Relaxed point defects in LaK3Ir6O19 (R3)

Each is one defect in a periodic cell, named by the atoms that it adds and removes. Nearby atoms may have rearranged, and its site needn't be the most stable one. Unless it was free, the lattice is the bulk crystal's, which may come from another functional.

One O vacancy (Ir12K6La2O37), relaxed in r2SCAN:
57
Lattice="0 7.5831 5.4959 6.5671 3.7915 -5.4959 -6.5671 3.7915 -5.4959" pbc="T T T"
O 2.32 6.22 -8.941
O -2.34 6.255 -8.941
O 0.02 10.274 -8.941
La 0 7.583 -7.587
Ir 1.087 4.399 -6.322
O 1.804 6.22 -6.315
O -2.083 6.702 -6.315
Ir -3.301 8.234 -6.322
O 0.279 9.827 -6.315
Ir 2.214 10.116 -6.322
O 2.406 3.726 -5.111
O -4.544 7.428 -5.111
O 2.137 11.595 -5.111
O -0.025 4.856 -4.79
O 2.374 8.925 -4.79
O -2.349 8.968 -4.79
Ir -1.073 3.208 -4.614
Ir 4.326 8.841 -4.614
Ir -3.253 10.7 -4.614
Ir 2.244 2.545 -3.607
Ir -5.485 8.159 -3.607
Ir 3.242 12.046 -3.607
K 1.935 6.387 -3.526
K -2.004 6.505 -3.526
K 0.068 9.857 -3.526
O -1.943 3.881 -3.05
O 4.178 7.751 -3.05
O -2.234 11.117 -3.05
O 2.201 3.963 -2.333
O -4.236 7.488 -2.333
O 2.035 11.299 -2.333
O 0 7.583 -2.225
O -2.369 1.398 -2.025
O -4.338 4.754 -2.019
O 4.619 5.241 -2.019
O -0.281 12.754 -2.019
Ir -3.257 3.126 -1.893
Ir 5.488 6.991 -1.893
Ir -2.231 12.632 -1.893
K 0.046 2.565 -0.952
K -4.369 10.052 -0.952
K 4.323 10.132 -0.952
O 2.338 6.17 -0.677
O -2.392 6.265 -0.677
O 0.055 10.314 -0.677
O -2.28 3.593 -0.327
O 4.595 7.603 -0.327
O -2.315 11.553 -0.327
La 0 7.583 -0.241
O -0.301 5.127 0.766
O 2.277 8.551 0.766
O -1.977 9.071 0.766
O 1.928 6.097 1.908
O -2.251 6.656 1.908
O 0.323 9.996 1.908
O -0.026 4.833 3.471
O 2.395 8.936 3.471
